Relaxed point defects in In3GeCdN5 (P21)

Each is one defect in a periodic cell, named by the atoms that it adds and removes. Nearby atoms may have rearranged, and its site needn't be the most stable one. Unless it was free, the lattice is the bulk crystal's, which may come from another functional.

In in place of one N atom (Cd8Ge8In25N39, charge -2), loosely relaxed in r2SCAN:
80
Lattice="7.0125 -5.6111 -0.0002 7.0125 5.6111 -0.0002 -1.7525 0 14.8222" pbc="T T T"
In 3.512 -2.822 1.004
In 7.035 -2.81 1.022
N 3.693 -0.682 0.957
N 6.782 -0.667 0.973
N 10.764 -0.658 0.969
In 3.494 2.818 0.986
In 7.037 2.79 1.045
N 6.805 4.935 1.047
N 5.247 1.853 1.72
N 5.271 -3.75 1.759
Ge 5.22 -0.021 1.8
Cd 1.77 -0.011 1.949
Cd 8.784 -0.037 1.875
Ge 12.274 -0.008 1.883
N 8.789 -3.381 2.112
N 8.796 2.215 2.136
N 5.211 -0.576 3.568
N 12.223 -0.577 3.666
Cd 5.195 2.772 3.823
Ge 8.75 -2.867 3.925
Cd 5.322 -2.839 3.89
N 8.765 -0.989 3.887
Ge 8.829 2.809 3.926
N 1.839 -0.954 3.956
In 7 0.082 4.576
N 7.244 -3.699 4.679
N 7.215 2.26 4.707
In 0.019 -0.227 4.769
In 3.544 -0.017 4.828
In 10.454 -0.044 4.8
N 3.288 2.137 4.819
N 10.341 2.119 4.814
In 7.054 -3.352 6.846
N 3.484 -0.679 6.843
N 10.564 -0.674 6.817
In 3.604 -2.803 6.865
In 7.032 2.633 6.868
In 3.334 2.827 6.88
N 6.998 4.869 6.877
In 6.962 -0.812 7
N 5.205 -3.723 7.945
In 1.757 -0.259 7.989
In 12.259 -0.242 7.987
N 1.814 1.869 8.032
N 8.841 2.341 8.018
N 5.167 2.373 7.96
In 4.947 0.233 8.127
In 9.043 0.187 8.094
In 5.24 -2.809 9.884
In 8.783 -2.816 9.945
N 1.909 -0.692 10.107
N 4.955 -0.668 10.101
N 9.071 -0.669 10.095
In 5.231 2.789 10.07
In 8.795 2.777 10.105
N 5.098 4.926 10.094
N 3.56 -3.75 10.854
Cd 7.012 -0.074 10.863
Ge 10.586 -0.004 10.948
N 3.478 1.86 10.863
Cd -0.008 0.046 10.987
Ge 3.441 -0.007 10.951
N 6.995 -3.298 11.081
N 7.001 2.209 11.147
N 3.471 -0.558 12.732
N 10.553 -0.557 12.732
Cd 3.533 -2.811 12.884
Ge 7.001 -2.789 12.893
Cd 3.503 2.799 12.893
Ge 7.004 2.795 12.935
N -0.024 -0.949 13.04
N 7.011 -0.923 13.01
N 5.498 -3.465 13.799
In 1.719 0.01 13.783
In 5.252 0.003 13.768
In 8.772 0.006 13.762
In 12.277 -0.001 13.845
N 5.483 2.145 13.817
N 8.547 2.146 13.782
N 1.512 2.157 13.768

In in place of one N atom (Cd8Ge8In25N39, charge +3, atomic moments summing to 0.6 μB), loosely relaxed in r2SCAN:
80
Lattice="7.0125 -5.6111 -0.0002 7.0125 5.6111 -0.0002 -1.7525 0 14.8222" pbc="T T T"
N 3.548 -0.79 0.936
In 6.973 -2.879 1.04
N 10.879 -0.792 0.964
In 3.537 2.673 1.018
In 6.991 2.821 0.973
N 6.738 -0.699 1.083
In 10.39 2.652 1.053
N 6.817 4.947 1.055
Cd 8.954 -0.348 1.723
N 5.197 -3.776 1.822
Ge 5.034 -0.154 1.771
Ge 12.298 -0.028 1.921
N 5.302 1.75 1.86
Cd 1.714 0.022 1.991
N 8.76 -3.28 2.206
N 8.603 2.053 2.31
In 7.027 0.625 3.289
N 5.194 -0.547 3.612
N 12.245 -0.549 3.734
Cd 5.262 -2.783 3.884
Cd 5.133 2.854 3.949
Ge 8.709 -2.782 4.015
N 1.745 -0.945 4.031
Ge 8.804 2.821 4.071
N 8.583 -0.864 4.153
N 7.179 -3.491 4.843
In 3.508 0.017 4.829
In 10.475 0.027 4.84
In -0.003 -0.052 4.858
N 7.228 2.046 4.927
N 3.233 2.18 4.886
N 10.342 2.171 4.887
In 7.262 -0.264 5.924
In 7.018 -3.06 6.92
In 3.498 -2.778 6.938
N 10.61 -0.658 6.859
N 0.008 -0.617 6.944
N 3.494 -0.638 6.855
In 3.474 2.819 6.943
In 7.044 2.847 6.974
N 5.28 2.143 7.931
N 5.258 -3.461 7.962
N 8.752 -3.457 8.017
In 1.792 -0.023 7.994
In 5.137 0.015 7.996
In 12.278 -0.027 8.005
N 8.775 2.193 8.029
In 8.991 0.052 8.099
In 5.261 -2.848 10.049
N 1.981 -0.683 10.026
N 5.088 -0.695 10.001
In 5.27 2.757 10.033
N 5.079 4.909 10.018
In 8.795 -2.85 10.076
N 9.01 -0.702 10.072
In 8.803 2.78 10.094
N 3.536 -3.79 10.85
N 3.538 1.82 10.819
Ge 3.532 -0.038 10.88
Ge 10.568 -0.041 10.909
Cd 7.031 -0.071 11
Cd 0.012 -0.049 10.969
N 7.021 2.191 11.138
N 7.021 -3.386 11.161
N 3.528 -0.624 12.664
N 10.564 -0.633 12.677
Cd 3.505 -2.883 12.916
Cd 3.512 2.72 12.876
Ge 7.002 2.734 12.935
Ge 7.016 -2.861 12.971
N -0.031 -1.015 13.021
N 7.022 -0.996 13.105
In 1.734 -0.092 13.707
In 8.822 -0.067 13.746
N 5.485 -3.516 13.84
In 5.248 -0.059 13.81
In 12.28 -0.043 13.803
N 1.543 2.055 13.817
N 5.479 2.079 13.823
N 8.524 2.067 13.826

In in place of one N atom (Cd8Ge8In25N39, charge +1, atomic moments summing to 0.7 μB), loosely relaxed in r2SCAN:
80
Lattice="7.0125 -5.6111 -0.0002 7.0125 5.6111 -0.0002 -1.7525 0 14.8222" pbc="T T T"
In 3.499 -2.85 1.005
In 7.03 -2.843 1.012
N 3.695 -0.707 0.974
N 6.782 -0.698 1.01
N 10.755 -0.685 0.974
In 3.496 2.787 0.974
In 7.032 2.784 1.031
N 6.803 4.93 1.032
N 5.252 1.844 1.73
N 5.262 -3.772 1.779
Ge 5.22 -0.025 1.802
Cd 8.788 -0.061 1.851
Cd 1.776 -0.042 1.928
Ge 12.264 -0.03 1.859
N 8.793 -3.4 2.124
N 8.773 2.194 2.158
N 5.201 -0.543 3.598
N 12.213 -0.631 3.655
Cd 5.284 -2.834 3.835
Cd 5.211 2.713 3.813
Ge 8.783 -2.862 3.91
N 8.79 -0.989 3.925
Ge 8.818 2.76 3.936
N 1.822 -0.995 4
In 7.06 0.04 4.511
In -0.001 -0.193 4.638
N 7.249 -3.643 4.681
In 3.51 -0.006 4.832
In 10.487 -0.044 4.794
N 10.342 2.109 4.815
N 7.229 2.162 4.81
N 3.285 2.144 4.868
In 6.003 -1.419 6.581
In 7.286 -3.801 6.807
In 3.437 -2.938 6.879
N 3.815 -0.692 6.892
N 0.051 -0.471 6.898
N 10.38 -0.541 6.887
In 3.437 2.91 6.889
In 7.057 2.915 6.85
N 5.373 -3.387 7.837
N 5.269 2.49 7.949
In 12.158 -0.074 7.966
In 8.557 0.032 8.013
N 8.72 2.24 8.003
In 2.031 -0.2 8.05
N 1.911 1.991 8.053
In 5.313 0.421 8.359
In 5.262 -2.785 9.965
In 8.81 -2.806 10.04
N 8.998 -0.654 10.032
N 12.095 -0.564 10.027
N 1.97 -0.68 10.104
In 8.774 2.785 10.089
In 5.246 2.925 10.118
N 5.029 -0.652 10.151
N 3.541 -3.718 10.801
N 3.539 1.878 10.847
Ge 10.528 0.033 10.88
Cd 0.024 0.041 10.978
Ge 3.495 0.011 10.977
Cd 7.045 -0.039 11.027
N 7.011 -3.313 11.101
N 6.996 2.242 11.142
N 3.492 -0.564 12.738
N 10.535 -0.562 12.655
Cd 3.53 -2.824 12.882
Ge 7.003 -2.812 12.925
Cd 3.513 2.786 12.916
Ge 7.013 2.793 12.947
N -0.018 -0.952 13.02
N 7.013 -0.951 13.08
N 5.487 -3.491 13.796
In 1.728 -0.017 13.789
In 5.252 -0.01 13.812
In 8.793 -0.014 13.77
In 12.264 -0.023 13.804
N 1.525 2.128 13.767
N 5.491 2.133 13.819
N 8.556 2.13 13.783

In in place of one N atom (Cd8Ge8In25N39, charge -1, atomic moments summing to 0.7 μB), loosely relaxed in r2SCAN:
80
Lattice="7.0125 -5.6111 -0.0002 7.0125 5.6111 -0.0002 -1.7525 0 14.8222" pbc="T T T"
N 3.693 -0.682 0.945
In 3.506 -2.825 1.004
In 7.031 -2.817 1.022
N 6.782 -0.674 0.982
N 10.752 -0.663 0.978
In 3.495 2.81 0.981
In 7.036 2.787 1.046
N 6.803 4.933 1.058
N 5.246 1.85 1.725
N 5.264 -3.754 1.761
Ge 5.216 -0.023 1.795
Cd 1.778 -0.011 1.943
Cd 8.779 -0.044 1.889
Ge 12.264 -0.011 1.881
N 8.79 -3.374 2.118
N 8.793 2.211 2.143
N 5.182 -0.58 3.564
N 12.207 -0.585 3.67
Cd 5.187 2.764 3.818
Ge 8.74 -2.862 3.928
Cd 5.313 -2.839 3.879
N 8.734 -0.981 3.926
Ge 8.826 2.799 3.93
N 1.833 -0.963 3.962
In 6.954 0.083 4.569
N 7.232 -3.693 4.668
In 0.012 -0.216 4.734
N 7.213 2.249 4.728
In 3.527 -0.011 4.828
In 10.444 -0.039 4.8
N 3.279 2.144 4.827
N 10.34 2.118 4.819
In 7.091 -3.454 6.844
N 3.545 -0.688 6.847
N 10.493 -0.639 6.843
In 3.597 -2.822 6.866
In 7.032 2.71 6.854
In 3.326 2.85 6.876
N 7.002 4.964 6.878
In 6.944 -0.904 6.953
N 5.222 -3.695 7.942
N 5.186 2.442 7.942
In 1.794 -0.274 7.988
In 12.231 -0.229 7.983
N 1.853 1.855 8.047
N 8.815 2.343 8.011
In 4.972 0.315 8.108
In 8.98 0.199 8.152
In 5.244 -2.815 9.9
In 8.795 -2.828 9.959
N 4.981 -0.663 10.044
N 1.925 -0.696 10.098
N 9.068 -0.681 10.116
In 5.241 2.804 10.078
In 8.792 2.775 10.114
N 5.098 4.94 10.086
N 3.559 -3.752 10.848
Cd 7.011 -0.081 10.893
Ge 3.47 -0.012 10.927
N 3.497 1.854 10.853
Cd 0.002 0.046 10.982
Ge 10.587 -0.004 10.955
N 7.001 -3.3 11.081
N 7.002 2.204 11.146
N 3.496 -0.569 12.704
N 10.557 -0.56 12.735
Cd 3.539 -2.823 12.889
Ge 7.007 -2.797 12.898
Cd 3.509 2.793 12.892
Ge 7.008 2.79 12.937
N -0.018 -0.953 13.031
N 7.013 -0.932 13.02
N 5.503 -3.474 13.799
In 1.735 -0.002 13.76
In 5.257 0.001 13.776
In 8.775 0.003 13.767
In 12.286 -0.01 13.849
N 1.522 2.146 13.763
N 5.486 2.143 13.818
N 8.552 2.143 13.782

In in place of one Cd atom (Cd7Ge8In25N40, charge +1), relaxed in r2SCAN:
80
Lattice="7.0125 -5.6111 -0.0002 7.0125 5.6111 -0.0002 -1.7525 0 14.8222" pbc="T T T"
In 7.017 -2.853 1.015
In 3.491 -2.827 1.013
N 3.76 -0.683 1.023
In 3.495 2.756 1.009
In 7.021 2.787 1.017
N 6.752 4.929 1.016
N 6.865 -0.655 1.059
N 10.66 -0.656 1.067
N 5.247 -3.756 1.788
N 5.265 1.854 1.787
Cd 1.747 -0.035 1.929
Ge 5.277 -0.013 1.913
Ge 12.256 -0.012 1.914
In 8.759 -0.06 1.981
N 8.763 -3.367 2.16
N 8.763 2.126 2.173
N 5.269 -0.553 3.715
N 12.267 -0.552 3.716
Cd 5.251 -2.835 3.873
N 8.751 -0.922 3.949
Cd 5.251 2.777 3.872
Ge 8.76 -2.825 3.957
N 1.735 -0.976 3.973
Ge 8.759 2.768 3.977
N 7.216 -3.469 4.818
In 0.02 -0.027 4.847
In 3.472 -0.025 4.801
In 10.51 -0.019 4.844
N 3.287 2.145 4.827
N 7.206 2.128 4.826
N 10.308 2.133 4.837
In 7.01 -0.024 4.882
N 3.522 -0.658 6.839
In 3.473 -2.807 6.901
In 7.039 -2.826 6.883
N 7.006 -0.668 6.929
N 10.529 -0.677 6.856
In 3.473 2.784 6.9
In 7.039 2.804 6.881
N 7.001 4.96 6.917
N 5.268 -3.467 7.887
In 1.784 -0.015 7.934
In 5.233 -0.013 7.942
In 8.795 -0.009 7.94
In 12.245 -0.012 7.946
N 5.274 2.143 7.887
N 1.733 2.134 7.973
N 8.744 2.141 7.969
In 5.25 -2.843 9.967
In 8.788 -2.843 10.016
N 1.965 -0.682 9.988
N 5.064 -0.684 9.988
N 8.974 -0.684 9.989
In 5.251 2.77 9.966
In 8.786 2.771 10.015
N 5.061 4.928 9.992
N 3.522 -3.773 10.804
Ge 3.515 -0.029 10.846
Ge 10.522 -0.029 10.848
N 3.526 1.838 10.805
Cd 0.007 -0.047 10.957
Cd 7.019 -0.047 10.954
N 7.007 -3.375 11.114
N 7.006 2.236 11.115
N 3.51 -0.592 12.648
N 10.513 -0.591 12.65
Cd 3.508 -2.858 12.856
Ge 7.009 -2.837 12.921
Cd 3.517 2.753 12.856
Ge 7.009 2.775 12.922
N 0.002 -0.966 13.052
N 7.014 -0.968 13.051
N 5.481 -3.494 13.803
In 1.773 -0.034 13.783
In 5.245 -0.03 13.773
In 8.781 -0.031 13.778
In 12.254 -0.033 13.779
N 1.533 2.118 13.793
N 5.487 2.114 13.81
N 8.54 2.116 13.802

In in place of one Ge atom (Cd8Ge7In25N40, charge -1), relaxed in r2SCAN:
80
Lattice="7.0125 -5.6111 -0.0002 7.0125 5.6111 -0.0002 -1.7525 0 14.8222" pbc="T T T"
In 3.492 -2.845 1.03
In 7.028 -2.843 1.039
N 3.734 -0.695 1.021
N 6.785 -0.694 1.023
In 3.493 2.772 1.019
In 7.029 2.773 1.03
N 10.728 -0.694 1.085
N 6.805 4.918 1.082
N 5.259 -3.774 1.795
N 5.258 1.84 1.783
Ge 5.259 -0.029 1.891
Ge 12.274 -0.034 1.919
Cd 1.77 -0.04 1.952
Cd 8.749 -0.043 1.957
N 8.772 -3.39 2.175
N 8.768 2.218 2.177
N 5.253 -0.562 3.699
N 12.273 -0.562 3.729
Cd 5.247 -2.84 3.868
Cd 5.249 2.772 3.86
Ge 8.765 -2.824 3.966
N 1.758 -0.96 4.004
N 8.75 -0.959 4.014
Ge 8.767 2.786 3.966
N 7.21 -3.481 4.806
In 0.026 -0.026 4.821
In 3.489 -0.022 4.815
In 7.015 -0.022 4.821
In 10.494 -0.026 4.808
N 3.297 2.138 4.837
N 7.211 2.132 4.808
N 10.308 2.131 4.838
N 3.523 -0.683 6.84
N 10.532 -0.645 6.848
In 3.472 -2.829 6.903
In 7.04 -2.81 6.855
N 6.973 -0.66 6.866
In 3.473 2.814 6.898
In 7.031 2.805 6.857
N 7.016 4.954 6.868
N 5.27 2.124 7.848
N 5.283 -3.452 7.885
In 1.779 -0.024 7.906
In 5.234 -0.02 7.923
In 8.752 -0.007 7.897
In 12.28 -0.005 7.914
N 1.729 2.114 7.927
N 8.727 2.152 7.964
N 8.769 -0.762 9.864
In 5.285 2.735 9.94
N 5.267 4.848 9.875
In 8.752 -2.876 9.981
In 5.26 -2.786 9.968
N 1.962 -0.626 9.968
N 5.066 -0.625 9.976
In 8.775 2.826 10.011
N 3.522 -3.564 10.817
In 10.522 -0.053 10.84
Ge 3.512 -0.005 10.834
N 3.522 1.869 10.791
Cd 0.02 -0.043 10.98
Cd 7.011 -0.041 10.981
N 6.991 -3.385 11.129
N 7.023 2.227 11.131
N 3.507 -0.55 12.641
Cd 3.514 -2.836 12.887
Ge 7.007 -2.845 12.933
N 10.517 -0.671 12.862
Cd 3.514 2.721 12.878
Ge 7.013 2.767 12.934
N -0.002 -0.975 13.066
N 7.017 -0.975 13.066
N 5.484 -3.498 13.826
In 1.768 -0.044 13.792
In 5.248 -0.044 13.793
In 8.777 -0.041 13.849
In 12.262 -0.041 13.846
N 1.516 2.096 13.811
N 5.5 2.095 13.823
N 8.545 2.115 13.815
